Relaxed surfaces of MnV2O4 (Fd-3m)

Miller indices refer to the conventional cell with roughly a = 8.5 Å. A slab's termination, or an adsorbate's site, needn't be the most stable one. Unless it was free, the lattice is the bulk crystal's, which may come from another functional.

A (100) slab with Cl added as an adsorbate (ClMn8O32V16, net moment 24.9 μB), relaxed in RPBE with the first 34 atoms held:
57
Lattice="6.0396 0 0 0 12.1321 0 0 0 23.1199" pbc="T T F"
O 0.309 5.931 5.871
O 5.731 11.997 5.871
O 1.591 2.876 6.351
O 4.449 8.942 6.351
V 0.798 4.472 6.642
V 5.241 10.538 6.642
Mn 0.062 1.516 6.963
Mn 5.977 7.582 6.963
O 4.091 4.494 8.002
O 1.949 10.56 8.002
O 4.257 1.496 8.08
V 2.789 2.975 8.12
O 1.783 7.562 8.08
V 3.25 9.041 8.12
O 1.53 4.713 8.34
O 4.51 10.779 8.34
V 3.046 6.045 8.41
V 2.993 12.111 8.41
O 1.502 1.296 8.454
O 4.538 7.362 8.454
Mn 5.741 4.607 9.128
Mn 0.298 10.673 9.128
O 2.914 2.894 10.112
O 3.126 8.96 10.112
V 4.39 1.503 10.185
V 1.649 7.569 10.185
O 2.913 0.127 10.344
O 5.933 2.88 10.276
O 3.127 6.193 10.344
O 0.107 8.946 10.276
V 1.371 1.504 10.434
V 4.669 7.57 10.434
O 5.933 0.112 10.508
O 0.106 6.178 10.508
Mn 2.841 10.517 11.429
Mn 3.303 4.475 11.493
V 5.993 3.021 12.21
O 1.503 7.796 12.162
V 6.039 9.107 12.21
O 4.551 1.573 12.305
O 1.471 4.374 12.294
O 1.26 1.553 12.488
V 0.215 6.111 12.498
O 4.78 7.566 12.498
O 4.527 10.49 12.467
O 1.145 10.609 12.454
V 5.907 12.088 12.522
O 4.953 4.588 12.605
Mn 2.993 7.596 13.64
Mn 3.001 1.664 13.667
V 2.248 4.719 13.953
O 1.402 6.276 14.257
V 4.083 10.755 14.325
O 5.506 11.737 14.455
O 3.817 9.109 14.731
O 2.818 3.327 14.77
Cl 2.525 12.104 15.352
